Relaxed surfaces of SnTi2O6 (P42/mnm)

Miller indices refer to the conventional cell with roughly a = 4.6 Å, c = 9.1 Å. A slab's termination, or an adsorbate's site, needn't be the most stable one. Unless it was free, the lattice is the bulk crystal's, which may come from another functional.

A (110) slab (48 O, 8 Sn and 16 Ti atoms), relaxed in r2SCAN+rVV10+U:
72
Lattice="6.5608 0 0 0 9.1366 0 0 0 27.1662" pbc="T T F"
O 0 0 7.223
O 0 2.967 7.296
O 0 6.169 7.296
Ti 0 1.48 8.291
Ti 0 7.657 8.291
O 2.035 1.585 8.484
O 4.526 1.585 8.484
Sn 0 4.568 8.476
O 2.083 4.568 8.546
O 4.478 4.568 8.546
O 2.035 7.552 8.484
O 4.526 7.552 8.484
Sn 3.28 0 8.805
Ti 3.28 3.06 8.866
Ti 3.28 6.077 8.866
O 0 0 9.73
O 0 3.034 9.914
O 0 6.102 9.914
O 3.28 3.022 10.655
O 3.28 6.115 10.655
O 3.28 0 10.789
Sn 0 0 11.719
Ti 0 3.052 11.736
Ti 0 6.084 11.736
O 1.324 1.578 11.901
O 5.237 1.578 11.901
O 1.244 4.568 11.931
O 5.316 4.568 11.931
O 1.324 7.559 11.901
O 5.237 7.559 11.901
Ti 3.28 1.491 12.116
Sn 3.28 4.568 12.083
Ti 3.28 7.646 12.116
O 3.28 0 13.296
O 3.28 2.958 13.287
O 3.28 6.179 13.287
O 0 0 13.87
O 0 2.958 13.879
O 0 6.179 13.879
Ti 0 1.491 15.05
Ti 0 7.646 15.05
Sn 0 4.568 15.083
O 2.036 4.568 15.235
O 4.525 4.568 15.235
O 1.957 1.578 15.265
O 4.604 1.578 15.265
O 1.957 7.559 15.265
O 4.604 7.559 15.265
Sn 3.28 0 15.447
Ti 3.28 3.052 15.43
Ti 3.28 6.084 15.43
O 0 0 16.377
O 0 3.022 16.511
O 0 6.115 16.511
O 3.28 3.034 17.252
O 3.28 6.102 17.252
O 3.28 0 17.437
Ti 0 3.06 18.3
Ti 0 6.077 18.3
Sn 0 0 18.361
O 1.197 4.568 18.621
O 5.364 4.568 18.621
O 1.246 1.585 18.682
O 5.315 1.585 18.682
Sn 3.28 4.568 18.691
O 1.246 7.552 18.682
O 5.315 7.552 18.682
Ti 3.28 1.48 18.875
Ti 3.28 7.657 18.875
O 3.28 0 19.944
O 3.28 2.967 19.87
O 3.28 6.169 19.87

A (100) slab (36 O, 6 Sn and 12 Ti atoms), relaxed in r2SCAN+rVV10+U:
54
Lattice="4.6392 0 0 0 9.1366 0 0 0 28.1541" pbc="T T F"
O 0.595 1.612 7.268
O 0.595 7.525 7.268
O 0.828 4.568 7.366
Sn 0.019 0 8.297
Ti 0.203 3.094 8.266
Ti 0.203 6.043 8.266
O 3.657 4.568 8.996
O 3.571 1.552 9.124
O 3.571 7.584 9.124
O 1.371 2.999 9.686
O 1.371 6.138 9.686
O 1.399 0 9.772
Ti 2.392 1.497 10.587
Sn 2.408 4.568 10.574
Ti 2.392 7.64 10.587
O 3.242 0 11.457
O 3.298 2.976 11.487
O 3.298 6.161 11.487
O 0.962 1.583 12.01
O 0.935 4.568 12.029
O 0.962 7.553 12.01
Sn 0.052 0 12.934
Ti 0.072 3.052 12.909
Ti 0.072 6.085 12.909
O 3.73 1.578 13.834
O 3.793 4.568 13.754
O 3.73 7.559 13.834
O 1.41 2.991 14.32
O 1.41 6.146 14.32
O 1.474 0 14.4
Ti 2.391 1.516 15.246
Sn 2.371 4.568 15.22
Ti 2.391 7.62 15.246
O 3.255 0 16.126
O 3.282 2.985 16.144
O 3.282 6.151 16.144
O 0.979 1.592 16.667
O 0.923 4.568 16.697
O 0.979 7.544 16.667
Sn 0.088 0 17.58
Ti 0.072 3.072 17.567
Ti 0.072 6.065 17.567
O 3.719 4.568 18.382
O 3.691 1.57 18.468
O 3.691 7.567 18.468
O 1.251 3.016 19.03
O 1.251 6.121 19.03
O 1.337 0 19.158
Ti 2.523 1.475 19.889
Sn 2.338 4.568 19.857
Ti 2.523 7.662 19.889
O 3.147 0 20.788
O 2.915 2.957 20.886
O 2.915 6.18 20.886
